Relaxed structures: R-3m PtCoO2(01-12) on P63/mmc Ta4AlC3(0001)

2 cells of PtCoO2(01-12) on 4 of Ta4AlC3(0001), with [2-1-10] along [1-100]; the film is strained by +1.3% and −4.1% in the plane and +1.1% along its normal. The learned potential PET-MAD placed the film on the substrate, for up to three pairs of terminations. DFT then relaxed up to 6 Å on each side of the interface, with the rest of the substrate held and the rest of the film rigid, and the same atoms of each slab alone.

The interface (4 Al, 12 C, 10 Co, 20 O, 10 Pt and 16 Ta atoms), relaxed in r2SCAN+rVV10:
72
Lattice="0 5.4013 0 -6.2369 0 0 0 0 35.84" pbc="T T F"
Al -4.677 0.896 6.822
Al -1.559 0.896 6.822
Al -3.118 3.596 6.822
Al 0 3.596 6.822
Ta -3.122 0.004 9.016
Ta -0.004 0.004 9.016
Ta -4.681 2.704 9.016
Ta -1.563 2.704 9.016
C -3.12 1.801 10.209
C -0.002 1.801 10.209
C -4.68 4.502 10.209
C -1.561 4.502 10.209
Ta -4.679 0.899 11.496
Ta -1.56 0.899 11.496
Ta -3.12 3.6 11.496
Ta -0.001 3.6 11.496
C -6.234 0.005 12.816
C -3.12 0.003 12.809
C -4.677 2.707 12.807
C -1.555 2.705 12.812
Ta -6.226 1.796 14.147
Ta -1.551 4.519 14.133
Ta -3.125 1.817 14.152
Ta -4.674 4.496 14.164
C -4.689 0.902 15.44
C -1.563 0.909 15.418
C -0.006 3.621 15.434
C -3.091 3.621 15.462
Ta -3.124 0.025 16.605
Ta -4.673 2.725 16.634
Ta -1.534 2.699 16.585
Ta -0.011 0.037 16.673
O -3.801 0.169 18.513
O -3.865 2.871 18.5
Pt -1.854 0.189 19.048
Co -5.05 1.512 18.975
Co -5.048 4.224 18.966
Pt -1.912 2.892 19.135
O -6.18 0.172 19.584
O -6.201 2.874 19.6
O -4.502 1.533 20.927
O -4.503 4.233 20.921
Co -5.685 0.182 21.444
Co -5.686 2.884 21.441
Pt -2.589 1.533 21.495
Pt -2.589 4.245 21.491
O -0.643 1.534 22
O -0.644 4.236 21.999
O -5.197 0.19 23.282
O -5.198 2.891 23.282
Pt -3.269 0.192 23.829
Co -0.15 1.54 23.829
Pt -3.269 2.892 23.829
Co -0.15 4.241 23.829
O -1.332 0.19 24.373
O -1.332 2.891 24.373
O -5.885 1.54 25.646
O -5.885 4.24 25.646
Co -0.824 0.188 26.207
Pt -3.948 1.539 26.154
Co -0.824 2.889 26.207
Pt -3.948 4.24 26.154
O -2.008 1.539 26.726
O -2.008 4.239 26.726
O -0.345 0.188 28.06
O -0.345 2.889 28.06
Pt -4.611 0.19 28.495
Co -1.618 1.537 28.535
Pt -4.611 2.891 28.495
Co -1.618 4.238 28.535
O -2.728 0.187 29.062
O -2.728 2.887 29.062

The strained slab of R-3m PtCoO2(01-12) alone (10 Co, 20 O and 10 Pt atoms), relaxed in r2SCAN+rVV10:
40
Lattice="0 5.4013 0 -6.2369 0 0 0 0 24" pbc="T T F"
O -3.771 0.248 6.754
O -3.771 2.949 6.754
Pt -1.882 0.249 7.312
Co -4.873 1.599 7.282
Pt -1.882 2.95 7.312
Co -4.873 4.299 7.282
O -6.142 0.248 7.768
O -6.142 2.949 7.768
O -4.483 1.599 9.101
O -4.483 4.299 9.101
Co -5.678 0.248 9.609
Pt -2.558 1.599 9.646
Co -5.678 2.949 9.609
Pt -2.558 4.3 9.646
O -0.63 1.599 10.167
O -0.63 4.299 10.167
O -5.184 0.249 11.457
O -5.184 2.949 11.457
Pt -3.254 0.25 11.999
Co -0.135 1.599 12
Pt -3.254 2.95 11.999
Co -0.135 4.299 12
O -1.317 0.248 12.544
O -1.317 2.949 12.544
O -5.87 1.598 13.816
O -5.87 4.299 13.816
Pt -3.933 1.597 14.325
Pt -3.933 4.298 14.325
Co -0.809 0.246 14.378
Co -0.809 2.947 14.378
O -1.993 1.597 14.897
O -1.993 4.298 14.897
O -0.33 0.246 16.231
O -0.33 2.947 16.231
Pt -4.596 0.248 16.666
Co -1.603 1.595 16.706
Pt -4.596 2.949 16.666
Co -1.603 4.296 16.706
O -2.713 0.245 17.233
O -2.713 2.945 17.233

The interface (4 Al, 12 C, 10 Co, 20 O, 10 Pt and 16 Ta atoms), relaxed in r2SCAN+rVV10:
72
Lattice="0 5.4013 0 -6.2369 0 0 0 0 35.84" pbc="T T F"
Ta -6.236 0.004 6.934
Ta -3.117 0.004 6.934
Ta -4.676 2.704 6.934
Ta -1.558 2.704 6.934
C -4.675 0.903 8.136
C -1.557 0.903 8.136
C -6.234 3.604 8.136
C -3.116 3.604 8.136
Ta -6.233 1.803 9.418
Ta -3.114 1.803 9.418
Ta -4.673 4.503 9.418
Ta -1.555 4.503 9.418
C -6.235 0 10.744
C -3.116 0 10.744
C -4.676 2.7 10.744
C -1.557 2.7 10.744
Ta -4.671 0.901 12.074
Ta -1.559 0.9 12.077
Ta -3.115 3.599 12.077
Ta 0 3.601 12.079
C -6.229 1.808 13.348
C -3.108 1.797 13.359
C -4.675 4.503 13.352
C -1.561 4.491 13.36
Ta -6.23 0.01 14.543
Ta -4.669 2.704 14.555
Ta -1.545 2.684 14.577
Ta -3.114 5.39 14.561
Al -4.761 1.046 16.737
Al -6.196 3.783 16.715
Al -3.083 3.423 16.776
Al -1.739 0.692 16.863
O -5.539 1.281 18.368
O -5.589 3.991 18.397
Co -0.57 5.355 18.917
Pt -3.58 1.292 19.031
Co -0.544 2.63 18.968
Pt -3.627 4 19.067
O -1.66 1.292 19.61
O -1.681 3.997 19.592
O -6.196 2.646 20.894
O -6.191 5.345 20.907
Co -1.139 1.292 21.432
Co -1.143 3.998 21.422
Pt -4.288 2.643 21.469
Pt -4.286 5.348 21.469
O -2.339 2.646 21.984
O -2.334 5.346 21.983
O -0.647 1.297 23.269
O -0.648 3.996 23.264
Pt -4.956 1.298 23.811
Co -1.837 2.646 23.811
Pt -4.956 3.998 23.811
Co -1.837 5.347 23.811
O -3.019 1.296 24.355
O -3.019 3.997 24.355
O -1.335 2.646 25.628
O -1.335 5.346 25.628
Pt -5.635 2.645 26.137
Pt -5.635 5.346 26.137
Co -2.511 1.294 26.189
Co -2.511 3.995 26.189
O -3.695 2.645 26.708
O -3.695 5.345 26.708
O -2.032 1.294 28.043
O -2.032 3.995 28.043
Pt -0.061 1.296 28.477
Co -3.305 2.643 28.517
Pt -0.061 3.997 28.477
Co -3.305 5.344 28.517
O -4.415 1.293 29.044
O -4.415 3.993 29.044
